Relaxed structures from a DFT study of Ni on Si's site at the C core of the basal 30° Shockley partial in SiC (P63mc)

They can include metastable forms and reference structures, such as a clean host or a free molecule. Learned potentials proposed many of the starting structures, and made any amorphous part.

The defect in the dipole's cell (C448NiSi447, charge +2), relaxed in r2SCAN:
896
Lattice="19.1785 -20.1684 -0.681 18.2296 20.1684 0.7312 0 0 12.3107" pbc="T T T"
Si 11.843 0.282 0.032
Si 20.816 -2.2 0.135
C 15.388 -0.329 0.083
C 17.27 -17.956 0.189
Si 20.833 -17.329 0.196
C 20.887 -15.44 0.25
C 20.896 -5.352 0.242
Si 19.104 -4.728 0.228
C 19.051 -2.832 0.157
C 24.434 -2.798 0.189
Si 15.489 -2.219 0.188
Si 26.212 -2.15 0.208
C 15.553 -15.433 0.282
Si 19.113 -14.806 0.258
C 19.141 -12.912 0.289
C 24.501 -12.926 0.317
Si 15.586 -12.286 0.322
Si 20.925 -12.287 0.291
C 15.592 -10.402 0.322
C 20.931 -10.396 0.302
Si 17.369 -9.77 0.3
Si 22.713 -9.762 0.324
C 17.361 -7.877 0.282
C 22.705 -7.86 0.318
Si 15.582 -7.26 0.295
Si 20.917 -7.244 0.284
C 15.56 -5.374 0.267
Si 13.781 -4.756 0.304
Si 24.472 -4.699 0.28
C 13.737 -2.86 0.265
Si 10.227 -2.327 0.309
C 13.806 -12.902 0.361
C 10.257 -10.39 0.424
C 26.288 -10.404 0.386
Si 12.037 -9.774 0.372
C 12.033 -7.891 0.351
Si 10.253 -7.288 0.411
Si 26.284 -7.215 0.393
C 10.248 -5.413 0.412
C 26.28 -5.3 0.359
Si 28.07 -9.769 0.453
C 28.066 -7.856 0.477
Si 8.476 -4.798 0.49
Si 29.895 -4.703 0.539
C 8.478 -2.913 0.525
C 31.672 -5.349 0.593
C 29.937 -2.8 0.596
Si 4.999 -2.219 0.646
Ni 8.733 0.247 0.621
C 3.224 -2.841 0.664
Si 31.754 -2.194 0.683
C 5.081 -0.323 0.753
C 31.876 -0.297 0.828
Si 3.324 0.317 0.777
Si 35.421 0.323 0.833
Si 30.148 0.352 0.896
C 3.427 2.205 0.877
C 30.204 2.244 1.02
Si 7.03 2.787 0.956
Si 33.743 2.848 0.957
C 7.089 4.685 1.006
Si 5.297 5.342 0.97
Si 7.11 7.861 1.044
C 8.833 2.131 1.062
Si 28.487 2.974 1.142
Si 10.698 5.294 1.132
Si 32.02 5.378 1.066
C 10.688 7.207 1.128
C 28.489 4.824 1.162
Si 26.708 5.424 1.242
C 26.708 7.298 1.231
Si 12.472 7.853 1.209
Si 28.487 7.906 1.17
C 12.464 9.753 1.217
Si 24.925 10.399 1.225
C 24.929 12.281 1.218
Si 12.473 12.922 1.247
C 24.995 2.255 1.322
C 12.495 4.683 1.263
C 23.181 4.755 1.324
Si 16.077 5.352 1.33
Si 21.402 5.376 1.344
C 16.052 7.247 1.285
C 21.383 7.266 1.31
Si 17.828 7.878 1.305
Si 23.152 7.899 1.284
C 17.818 9.767 1.292
C 23.149 9.778 1.264
Si 14.249 10.39 1.262
Si 19.596 10.401 1.291
C 14.253 12.291 1.281
C 19.603 12.294 1.297
Si 17.827 12.916 1.306
Si 23.158 12.908 1.267
C 17.853 14.806 1.337
C 23.175 14.795 1.298
Si 16.081 15.438 1.336
Si 21.41 15.432 1.334
C 14.335 2.19 1.424
C 19.705 2.217 1.431
Si 12.525 2.791 1.362
Si 17.916 2.839 1.429
Si 23.217 2.87 1.376
C 17.865 4.727 1.36
C 16.132 17.335 1.396
Si 17.923 17.964 1.414
C 23.346 -0.297 1.535
Si 19.805 0.322 1.538
Si 25.067 0.362 1.453
C 18.003 19.86 1.493
C 18.057 -0.321 1.574
Si 14.442 0.301 1.591
C 19.931 -17.957 1.72
Si 18.167 -17.326 1.737
C 16.391 -2.845 1.726
C 21.73 -2.821 1.696
Si 18.149 -2.21 1.684
Si 23.499 -2.184 1.693
C 12.631 -0.349 1.674
C 18.215 -15.438 1.792
Si 16.448 -14.802 1.821
Si 21.787 -14.808 1.799
C 21.817 -12.912 1.829
Si 18.252 -12.287 1.833
C 18.259 -10.4 1.838
Si 20.038 -9.766 1.838
C 14.693 -7.878 1.843
C 20.03 -7.87 1.824
Si 18.247 -7.252 1.815
C 18.224 -5.363 1.778
C 23.581 -5.333 1.82
Si 16.44 -4.739 1.788
Si 21.78 -4.718 1.775
C 27.203 -2.725 1.821
Si 12.821 -2.233 1.792
C 16.471 -12.911 1.852
Si 12.925 -12.273 1.911
Si 23.604 -12.291 1.853
C 12.927 -10.396 1.903
C 23.609 -10.395 1.87
Si 14.702 -9.77 1.864
Si 25.393 -9.76 1.916
C 25.387 -7.848 1.921
Si 12.912 -7.265 1.878
Si 23.596 -7.231 1.862
C 12.89 -5.375 1.859
Si 11.111 -4.756 1.932
Si 27.189 -4.663 1.905
C 11.054 -2.817 1.927
Si 9.364 -9.774 1.971
C 9.361 -7.897 1.956
Si 7.588 -7.279 2.018
Si 28.966 -7.227 2.033
C 7.596 -5.4 2.039
C 28.975 -5.318 2.048
Si 5.84 -4.747 2.1
Si 7.668 -2.239 2.099
Si 29.044 -2.17 2.133
Si 32.582 -4.723 2.156
C 5.88 -2.842 2.159
C 32.631 -2.824 2.221
Si 2.348 -2.207 2.214
C 7.794 -0.312 2.241
Si 34.433 -2.201 2.262
C 2.421 -0.311 2.293
Si 0.666 0.321 2.314
Si 6 0.315 2.289
C 29.253 -0.291 2.429
C 34.52 -0.305 2.36
Si 32.766 0.332 2.393
Si 27.621 0.551 2.408
Si 4.33 2.833 2.438
C 6.111 2.191 2.462
C 32.847 2.22 2.491
C 4.389 4.721 2.492
Si 31.1 2.867 2.56
C 9.791 4.654 2.64
C 31.126 4.752 2.611
Si 7.998 5.314 2.569
C 8.007 7.223 2.59
C 27.614 2.364 2.703
Si 9.8 2.742 2.669
Si 29.372 5.421 2.692
C 29.376 7.295 2.701
Si 9.792 7.85 2.657
C 9.787 9.755 2.681
Si 11.57 10.392 2.747
Si 25.843 2.926 2.83
C 25.827 4.793 2.8
Si 13.397 5.332 2.804
Si 24.051 5.401 2.847
C 13.375 7.231 2.763
C 24.043 7.283 2.821
Si 15.155 7.868 2.812
Si 20.493 7.887 2.846
Si 25.816 7.906 2.776
C 15.144 9.76 2.807
C 20.485 9.772 2.829
C 25.815 9.778 2.756
Si 16.925 10.396 2.828
Si 22.261 10.404 2.808
C 11.569 12.301 2.771
C 16.932 12.293 2.841
C 22.267 12.293 2.808
Si 15.153 12.915 2.829
Si 20.494 12.916 2.837
C 11.612 2.141 2.907
C 22.356 2.231 2.935
C 15.19 4.714 2.869
C 20.527 4.737 2.895
Si 18.744 5.363 2.892
C 18.721 7.257 2.851
C 15.178 14.809 2.859
C 20.517 14.804 2.867
Si 18.749 15.437 2.885
C 18.796 17.332 2.943
C 26.054 -0.25 3.011
C 17.036 2.207 2.976
Si 15.24 2.826 2.952
Si 20.574 2.85 2.956
C 15.394 -0.333 3.123
C 20.702 -0.311 3.097
Si 17.146 0.312 3.086
Si 22.446 0.338 3.054
C 19.049 -2.832 3.237
Si 20.814 -2.199 3.214
C 17.27 -17.956 3.266
Si 20.831 -17.328 3.273
C 20.886 -15.439 3.328
Si 19.112 -14.805 3.336
C 15.561 -5.374 3.341
C 20.895 -5.352 3.321
Si 19.103 -4.728 3.306
C 13.736 -2.863 3.319
C 24.447 -2.788 3.266
Si 15.488 -2.222 3.25
Si 26.233 -2.13 3.289
Si 11.787 0.26 3.291
C 15.553 -15.433 3.359
C 13.806 -12.902 3.438
C 19.14 -12.911 3.367
C 24.498 -12.92 3.394
Si 15.586 -12.286 3.398
Si 20.924 -12.286 3.369
C 15.592 -10.402 3.397
C 20.931 -10.396 3.38
Si 12.036 -9.773 3.448
Si 17.369 -9.77 3.377
Si 22.713 -9.762 3.403
C 12.032 -7.89 3.428
C 17.361 -7.877 3.358
C 22.705 -7.861 3.396
Si 15.582 -7.26 3.372
Si 20.917 -7.244 3.362
C 26.282 -5.3 3.436
Si 13.782 -4.757 3.376
Si 24.477 -4.693 3.357
C 10.256 -10.389 3.501
C 26.288 -10.402 3.464
Si 28.071 -9.768 3.53
Si 10.252 -7.285 3.478
Si 26.284 -7.215 3.47
C 10.245 -5.409 3.481
C 28.067 -7.855 3.554
Si 8.475 -4.785 3.574
Si 29.894 -4.703 3.621
C 8.471 -2.9 3.63
Si 10.228 -2.308 3.585
C 31.672 -5.349 3.672
C 3.221 -2.841 3.735
C 29.933 -2.8 3.683
Si 4.997 -2.216 3.719
Si 31.749 -2.19 3.766
C 5.074 -0.32 3.803
Si 3.319 0.319 3.838
C 31.855 -0.292 3.92
Si 8.603 0.291 3.86
Si 35.424 0.323 3.911
Si 30.109 0.362 3.991
C 3.423 2.207 3.954
Si 7.031 2.816 4.038
Si 33.743 2.849 4.034
Si 5.296 5.35 4.048
C 8.812 2.153 4.114
C 30.206 2.244 4.103
C 7.08 4.701 4.084
Si 32.021 5.378 4.143
Si 7.11 7.863 4.123
C 10.217 -0.5 4.159
Si 28.482 2.935 4.227
C 28.485 4.802 4.243
Si 10.706 5.305 4.212
C 10.691 7.215 4.206
Si 28.487 7.909 4.248
C 12.505 4.691 4.336
Si 26.711 5.419 4.32
C 26.709 7.295 4.309
Si 12.475 7.856 4.287
C 12.465 9.755 4.295
C 23.149 9.778 4.341
Si 14.249 10.391 4.34
Si 24.925 10.401 4.302
C 24.928 12.283 4.295
Si 12.473 12.922 4.324
Si 23.158 12.911 4.341
C 24.998 2.264 4.396
Si 12.546 2.802 4.434
C 17.864 4.726 4.438
C 23.181 4.755 4.402
Si 16.076 5.351 4.408
Si 21.402 5.376 4.422
C 16.051 7.246 4.363
C 21.383 7.267 4.387
Si 17.827 7.878 4.383
Si 23.152 7.899 4.361
C 17.817 9.767 4.37
Si 19.596 10.401 4.369
C 14.253 12.293 4.358
C 19.603 12.294 4.375
Si 17.827 12.916 4.384
C 17.853 14.806 4.415
C 23.175 14.798 4.368
Si 16.082 15.438 4.413
Si 21.409 15.433 4.409
Si 25.107 0.379 4.513
C 14.36 2.193 4.497
C 19.703 2.216 4.509
Si 17.914 2.837 4.507
Si 23.218 2.871 4.452
C 16.133 17.335 4.473
Si 17.923 17.965 4.492
C 23.368 -0.288 4.601
Si 19.795 0.321 4.616
C 18.003 19.86 4.573
C 12.846 -0.365 4.739
C 18.039 -0.319 4.653
Si 14.537 0.3 4.658
C 19.933 -17.958 4.799
Si 18.168 -17.327 4.815
C 16.381 -2.841 4.803
C 21.734 -2.819 4.772
Si 18.142 -2.208 4.761
Si 23.504 -2.177 4.767
C 18.215 -15.438 4.87
Si 16.447 -14.802 4.899
Si 21.787 -14.807 4.877
C 16.47 -12.911 4.93
C 21.816 -12.911 4.907
Si 18.252 -12.287 4.911
Si 23.604 -12.291 4.932
C 18.259 -10.4 4.916
C 23.609 -10.394 4.949
Si 14.708 -9.776 4.941
Si 20.037 -9.766 4.916
C 14.705 -7.892 4.92
C 20.029 -7.87 4.902
Si 18.245 -7.252 4.892
Si 23.597 -7.231 4.938
C 12.927 -5.417 4.936
C 18.221 -5.362 4.856
C 23.582 -5.334 4.895
Si 16.436 -4.737 4.866
Si 21.782 -4.717 4.852
C 27.197 -2.732 4.901
Si 12.874 -2.261 4.87
Si 12.925 -12.272 4.988
C 12.928 -10.396 4.98
Si 9.365 -9.77 5.048
Si 25.393 -9.76 4.994
C 9.364 -7.889 5.033
C 25.388 -7.847 4.999
Si 12.93 -7.286 4.955
Si 11.154 -4.837 5.007
Si 27.188 -4.664 4.983
C 11.166 -3.006 5.002
Si 7.588 -7.276 5.094
Si 28.965 -7.228 5.111
C 7.59 -5.4 5.115
C 28.973 -5.321 5.126
Si 5.828 -4.754 5.178
Si 32.583 -4.724 5.233
C 5.844 -2.865 5.239
Si 7.6 -2.248 5.191
Si 29.022 -2.157 5.214
C 32.635 -2.826 5.297
Si 2.354 -2.207 5.292
Si 34.435 -2.201 5.339
C 7.612 -0.354 5.299
C 2.437 -0.311 5.373
C 34.526 -0.306 5.436
Si 0.673 0.32 5.393
Si 5.926 0.311 5.375
C 29.162 -0.263 5.496
Si 32.775 0.334 5.463
C 6.099 2.193 5.534
Si 4.33 2.838 5.516
C 32.849 2.221 5.568
Si 31.103 2.87 5.635
C 4.387 4.724 5.569
Si 8.003 5.317 5.644
Si 9.807 2.752 5.707
C 9.799 4.659 5.714
C 31.127 4.753 5.688
C 8.008 7.225 5.667
Si 9.793 7.852 5.736
C 27.592 2.366 5.78
Si 29.374 5.423 5.762
C 13.374 7.231 5.843
C 29.377 7.296 5.776
C 9.787 9.756 5.76
C 25.816 9.78 5.833
Si 11.57 10.393 5.824
C 11.569 12.301 5.849
C 10.247 -0.514 5.895
Si 25.831 2.933 5.907
C 25.823 4.797 5.88
Si 13.396 5.331 5.886
Si 24.049 5.404 5.924
C 18.721 7.257 5.929
C 24.042 7.285 5.898
Si 15.155 7.868 5.891
Si 20.493 7.887 5.924
Si 25.817 7.907 5.853
C 15.144 9.76 5.885
C 20.486 9.773 5.906
Si 16.926 10.396 5.906
Si 22.261 10.405 5.885
C 16.932 12.292 5.918
C 22.268 12.295 5.884
Si 15.153 12.915 5.907
Si 20.495 12.917 5.914
C 15.179 14.809 5.937
C 20.519 14.805 5.944
C 11.641 2.157 5.959
C 22.359 2.231 6.012
Si 15.239 2.826 6.033
Si 20.575 2.85 6.033
C 15.19 4.714 5.951
C 20.527 4.737 5.973
Si 18.745 5.363 5.969
Si 18.75 15.437 5.963
C 18.799 17.333 6.021
C 25.967 -0.282 6.077
Si 22.453 0.338 6.123
Si 27.603 0.553 6.082
C 17.036 2.207 6.059
C 15.397 -0.329 6.236
C 20.706 -0.311 6.17
Si 11.873 0.267 6.193
Si 17.147 0.313 6.185
C 17.271 -17.956 6.345
C 19.05 -2.832 6.312
C 24.434 -2.798 6.344
Si 15.493 -2.219 6.341
Si 20.815 -2.199 6.29
Si 20.835 -17.329 6.352
C 15.553 -15.434 6.438
C 20.887 -15.44 6.405
Si 19.113 -14.806 6.414
C 19.141 -12.912 6.445
Si 20.925 -12.287 6.447
C 17.362 -7.878 6.438
Si 20.917 -7.243 6.439
C 15.563 -5.375 6.422
C 20.896 -5.352 6.397
Si 19.103 -4.728 6.383
Si 24.472 -4.699 6.435
C 13.743 -2.864 6.418
Si 26.212 -2.15 6.364
C 13.806 -12.903 6.516
C 24.501 -12.925 6.472
Si 15.586 -12.286 6.477
C 15.592 -10.403 6.477
C 20.932 -10.396 6.458
C 26.288 -10.403 6.542
Si 12.037 -9.774 6.527
Si 17.369 -9.771 6.456
Si 22.713 -9.761 6.48
C 12.033 -7.893 6.506
C 22.705 -7.86 6.474
Si 15.583 -7.261 6.45
Si 26.284 -7.215 6.548
C 26.28 -5.3 6.515
Si 13.784 -4.758 6.458
Si 10.251 -2.322 6.476
C 10.257 -10.39 6.578
Si 28.071 -9.769 6.609
C 28.067 -7.856 6.632
Si 10.254 -7.288 6.565
C 10.249 -5.416 6.565
Si 8.48 -4.788 6.641
C 31.672 -5.349 6.749
Si 29.895 -4.703 6.695
C 8.488 -2.907 6.677
Si 8.675 0.252 6.744
C 3.22 -2.843 6.819
C 29.937 -2.8 6.751
Si 4.996 -2.221 6.803
Si 31.754 -2.194 6.839
C 5.073 -0.326 6.909
Si 3.325 0.316 6.935
C 31.876 -0.297 6.984
Si 35.423 0.323 6.99
C 3.426 2.205 7.033
Si 30.148 0.353 7.052
Si 7.051 2.792 7.101
Si 33.743 2.848 7.113
Si 5.302 5.341 7.123
C 8.85 2.115 7.154
C 30.204 2.244 7.175
C 7.09 4.687 7.157
Si 32.02 5.378 7.221
Si 7.11 7.862 7.2
Si 28.487 2.974 7.297
C 28.489 4.824 7.318
Si 10.701 5.303 7.287
C 10.69 7.214 7.286
Si 28.487 7.907 7.325
C 12.498 4.686 7.418
Si 26.708 5.424 7.397
C 16.052 7.247 7.441
C 26.708 7.298 7.386
Si 12.473 7.856 7.365
Si 23.152 7.899 7.439
C 12.465 9.755 7.373
C 17.818 9.767 7.448
C 23.149 9.778 7.419
Si 14.249 10.391 7.417
Si 19.596 10.401 7.447
Si 24.926 10.4 7.379
C 14.253 12.292 7.436
C 24.929 12.281 7.371
Si 12.473 12.922 7.402
Si 23.158 12.909 7.42
C 24.995 2.256 7.477
Si 12.53 2.791 7.51
Si 23.217 2.87 7.532
C 17.865 4.727 7.516
C 23.181 4.755 7.48
Si 16.077 5.352 7.486
Si 21.401 5.376 7.5
C 21.383 7.266 7.465
Si 17.828 7.878 7.461
C 19.604 12.294 7.453
Si 17.827 12.916 7.462
C 17.853 14.807 7.492
C 23.174 14.793 7.45
Si 16.082 15.438 7.491
Si 21.409 15.431 7.489
Si 25.067 0.362 7.608
C 14.343 2.191 7.578
C 19.706 2.217 7.587
Si 17.917 2.839 7.585
C 16.133 17.335 7.552
Si 17.924 17.964 7.571
C 18.057 -0.32 7.732
C 23.345 -0.297 7.691
Si 14.458 0.299 7.748
Si 19.805 0.322 7.694
C 18.006 19.86 7.652
Si 18.149 -2.209 7.84
Si 23.499 -2.184 7.849
C 12.674 -0.354 7.83
C 19.934 -17.959 7.877
Si 18.169 -17.327 7.893
C 18.216 -15.439 7.947
C 18.225 -5.363 7.933
Si 16.441 -4.739 7.943
Si 21.78 -4.718 7.931
C 16.392 -2.845 7.882
C 21.73 -2.821 7.851
Si 12.834 -2.239 7.947
Si 16.448 -14.803 7.977
Si 21.792 -14.813 7.954
C 16.471 -12.912 8.007
C 21.819 -12.915 7.984
Si 18.252 -12.288 7.989
Si 23.605 -12.292 8.008
C 18.26 -10.4 7.994
C 23.609 -10.396 8.026
Si 14.703 -9.771 8.019
Si 20.038 -9.766 7.994
C 14.695 -7.881 7.998
C 20.03 -7.87 7.98
Si 12.916 -7.269 8.032
Si 18.247 -7.252 7.97
Si 23.596 -7.231 8.017
C 12.897 -5.382 8.014
C 23.581 -5.333 7.976
C 27.203 -2.725 7.976
Si 12.925 -12.274 8.066
C 12.927 -10.398 8.058
Si 9.364 -9.775 8.126
Si 25.393 -9.761 8.071
C 9.363 -7.899 8.11
C 25.387 -7.848 8.077
Si 11.119 -4.769 8.083
Si 27.189 -4.663 8.06
C 11.075 -2.846 8.079
Si 7.589 -7.28 8.17
Si 28.966 -7.227 8.189
C 7.597 -5.405 8.189
C 28.975 -5.318 8.203
Si 5.838 -4.754 8.254
Si 32.582 -4.724 8.311
C 5.877 -2.858 8.313
Si 7.662 -2.266 8.256
Si 29.044 -2.171 8.288
C 7.821 -0.371 8.332
C 32.632 -2.824 8.377
Si 2.351 -2.208 8.37
Si 34.433 -2.201 8.417
Si 6.031 0.29 8.432
C 2.434 -0.313 8.457
C 34.521 -0.305 8.516
Si 0.673 0.32 8.475
Si 32.766 0.332 8.548
C 29.252 -0.291 8.584
Si 27.621 0.551 8.564
C 6.129 2.175 8.607
C 32.847 2.22 8.646
Si 4.346 2.823 8.588
C 4.395 4.713 8.646
Si 31.1 2.867 8.716
Si 8 5.311 8.72
C 8.007 7.22 8.744
Si 9.787 2.731 8.777
C 9.791 4.644 8.789
C 31.126 4.752 8.766
Si 29.372 5.421 8.847
Si 9.791 7.848 8.814
C 9.787 9.753 8.838
C 27.613 2.364 8.858
C 13.374 7.231 8.92
C 29.376 7.295 8.856
Si 25.816 7.905 8.931
C 25.815 9.778 8.911
Si 11.569 10.391 8.902
C 11.569 12.3 8.927
C 11.611 2.136 9.048
Si 25.843 2.926 8.985
C 15.189 4.714 9.026
C 25.827 4.793 8.955
Si 13.395 5.332 8.959
Si 18.744 5.363 9.047
Si 24.051 5.401 9.002
C 18.721 7.256 9.007
C 24.043 7.283 8.976
Si 15.154 7.868 8.968
Si 20.492 7.887 9.002
C 15.143 9.76 8.963
C 20.485 9.772 8.984
Si 16.925 10.396 8.984
Si 22.261 10.403 8.963
C 16.932 12.293 8.996
C 22.268 12.292 8.962
Si 15.153 12.915 8.985
Si 20.495 12.916 8.992
C 15.178 14.809 9.015
C 20.518 14.803 9.023
Si 18.75 15.436 9.041
C 17.036 2.207 9.134
C 22.356 2.231 9.091
Si 15.239 2.826 9.107
Si 20.574 2.85 9.112
C 20.527 4.737 9.051
C 18.798 17.332 9.099
C 26.054 -0.25 9.166
Si 17.147 0.312 9.246
Si 22.446 0.338 9.21
C 15.397 -0.333 9.287
C 20.702 -0.311 9.253
C 17.271 -17.956 9.422
Si 20.839 -17.332 9.428
C 19.049 -2.832 9.393
C 24.447 -2.788 9.421
Si 15.492 -2.223 9.409
Si 20.814 -2.199 9.37
Si 26.233 -2.13 9.444
Si 11.807 0.254 9.411
C 15.553 -15.433 9.515
C 20.89 -15.443 9.483
Si 19.115 -14.808 9.491
C 19.141 -12.913 9.522
C 24.5 -12.925 9.549
Si 20.925 -12.288 9.524
C 20.932 -10.397 9.536
Si 17.369 -9.771 9.533
C 17.362 -7.878 9.514
Si 15.583 -7.261 9.527
Si 20.917 -7.244 9.517
C 15.563 -5.375 9.497
C 20.895 -5.352 9.477
Si 13.784 -4.76 9.531
Si 19.103 -4.728 9.462
Si 24.477 -4.693 9.512
C 13.741 -2.866 9.478
C 13.806 -12.903 9.594
Si 15.586 -12.286 9.554
C 15.592 -10.403 9.552
C 26.288 -10.405 9.62
Si 12.038 -9.775 9.603
Si 22.713 -9.763 9.558
C 12.034 -7.894 9.583
C 22.705 -7.861 9.552
Si 10.255 -7.292 9.634
Si 26.284 -7.215 9.625
C 10.251 -5.419 9.636
C 26.282 -5.301 9.591
C 10.257 -10.39 9.657
Si 28.07 -9.77 9.686
C 28.067 -7.856 9.709
Si 8.479 -4.805 9.725
Si 10.236 -2.339 9.704
C 31.671 -5.349 9.827
Si 29.894 -4.703 9.776
C 8.481 -2.934 9.778
C 29.933 -2.8 9.838
C 3.226 -2.841 9.892
Si 5.007 -2.226 9.872
Si 31.749 -2.19 9.922
C 5.12 -0.329 9.966
Si 3.345 0.314 10.003
Si 8.618 0.257 9.955
C 31.855 -0.293 10.075
Si 35.425 0.323 10.067
Si 30.108 0.362 10.146
C 3.436 2.201 10.109
C 10.238 -0.527 10.223
C 8.819 2.126 10.243
Si 7.04 2.802 10.183
Si 33.743 2.849 10.19
C 7.084 4.691 10.237
Si 5.299 5.344 10.201
C 30.206 2.244 10.258
Si 32.021 5.378 10.299
Si 7.11 7.86 10.277
Si 28.482 2.935 10.382
C 28.485 4.802 10.399
Si 10.696 5.286 10.361
C 10.687 7.202 10.364
Si 12.472 7.85 10.443
Si 28.487 7.908 10.403
C 24.929 12.281 10.449
C 12.499 4.686 10.491
Si 26.71 5.419 10.475
C 16.051 7.246 10.519
C 21.383 7.267 10.543
C 26.709 7.295 10.464
Si 17.827 7.878 10.539
Si 23.152 7.899 10.517
C 12.463 9.751 10.451
C 17.817 9.767 10.525
C 23.149 9.778 10.497
Si 14.248 10.389 10.495
Si 19.596 10.4 10.524
Si 24.926 10.4 10.457
C 14.252 12.291 10.514
C 19.604 12.294 10.531
Si 12.472 12.922 10.48
Si 17.827 12.916 10.54
Si 23.158 12.907 10.496
C 23.175 14.792 10.524
C 24.998 2.264 10.552
Si 12.537 2.798 10.578
Si 23.218 2.871 10.607
C 17.863 4.726 10.594
C 23.181 4.755 10.557
Si 16.076 5.35 10.564
Si 21.402 5.376 10.577
C 17.853 14.806 10.571
Si 16.082 15.438 10.569
Si 21.411 15.431 10.565
C 16.134 17.334 10.629
Si 17.924 17.964 10.648
Si 25.107 0.379 10.668
C 14.352 2.191 10.653
C 19.702 2.216 10.666
Si 17.913 2.837 10.663
C 18.005 19.86 10.729
C 18.039 -0.319 10.812
C 23.368 -0.288 10.756
Si 14.531 0.301 10.819
Si 19.795 0.321 10.773
C 21.734 -2.819 10.927
Si 18.142 -2.209 10.918
Si 23.505 -2.177 10.922
C 12.828 -0.365 10.895
C 19.936 -17.96 10.953
Si 18.169 -17.328 10.97
C 18.217 -15.439 11.025
Si 21.789 -14.81 11.032
Si 18.245 -7.252 11.048
C 18.221 -5.362 11.012
Si 16.436 -4.737 11.022
Si 21.782 -4.717 11.008
C 16.381 -2.841 10.962
Si 12.872 -2.264 11.024
Si 16.448 -14.803 11.054
C 16.47 -12.911 11.085
C 21.818 -12.914 11.062
Si 12.925 -12.273 11.143
Si 18.252 -12.288 11.066
Si 23.605 -12.292 11.086
C 12.928 -10.396 11.136
C 18.259 -10.4 11.071
C 23.609 -10.396 11.104
Si 14.708 -9.776 11.097
Si 20.038 -9.767 11.071
Si 25.393 -9.761 11.149
C 14.705 -7.892 11.076
C 20.029 -7.87 11.057
Si 12.931 -7.287 11.111
Si 23.597 -7.231 11.093
C 12.927 -5.417 11.093
C 23.582 -5.334 11.05
Si 27.188 -4.664 11.138
C 27.197 -2.732 11.057
Si 9.366 -9.772 11.204
C 9.365 -7.891 11.189
C 25.388 -7.848 11.154
Si 11.154 -4.843 11.164
C 11.163 -3.006 11.152
Si 7.588 -7.283 11.25
Si 28.965 -7.228 11.266
C 7.591 -5.407 11.272
C 28.973 -5.321 11.282
Si 5.827 -4.763 11.334
Si 7.613 -2.288 11.328
Si 32.583 -4.725 11.388
C 5.846 -2.873 11.394
Si 2.357 -2.208 11.447
Si 29.022 -2.157 11.369
C 7.663 -0.405 11.405
C 32.635 -2.826 11.452
Si 34.435 -2.201 11.493
C 2.443 -0.312 11.527
Si 0.677 0.319 11.547
C 34.524 -0.306 11.59
Si 5.97 0.312 11.561
Si 32.774 0.334 11.618
C 29.162 -0.263 11.651
C 6.115 2.188 11.693
C 32.849 2.221 11.723
Si 4.335 2.832 11.67
C 4.391 4.719 11.725
Si 9.795 2.699 11.844
Si 31.102 2.87 11.791
C 31.127 4.753 11.843
Si 7.997 5.307 11.799
C 8.007 7.218 11.823
C 10.218 -0.54 11.859
C 27.592 2.366 11.935
C 9.785 4.628 11.878
Si 29.374 5.423 11.917
C 29.377 7.296 11.931
Si 9.791 7.847 11.891
C 9.786 9.753 11.915
C 25.823 4.797 12.035
Si 13.393 5.327 12.04
C 13.373 7.228 11.998
Si 15.154 7.866 12.046
Si 25.817 7.906 12.008
C 15.143 9.759 12.04
C 25.816 9.78 11.988
Si 11.569 10.391 11.98
Si 22.262 10.404 12.041
C 11.569 12.3 12.004
C 22.269 12.294 12.041
C 11.628 2.154 12.116
Si 25.831 2.933 12.063
C 15.188 4.713 12.106
C 20.528 4.737 12.128
Si 18.745 5.363 12.124
Si 24.049 5.404 12.08
C 18.721 7.257 12.084
C 24.042 7.285 12.054
Si 20.493 7.887 12.079
C 20.486 9.772 12.062
Si 16.925 10.395 12.062
C 16.931 12.292 12.074
Si 15.153 12.915 12.062
Si 20.495 12.916 12.07
C 15.179 14.808 12.092
C 20.519 14.805 12.1
Si 18.751 15.437 12.118
C 25.967 -0.282 12.232
Si 27.603 0.553 12.237
C 17.032 2.207 12.215
C 22.359 2.231 12.167
Si 15.234 2.826 12.188
Si 20.575 2.85 12.188
C 18.801 17.333 12.176
C 20.708 -0.311 12.325
Si 17.143 0.313 12.342
Si 22.454 0.338 12.278
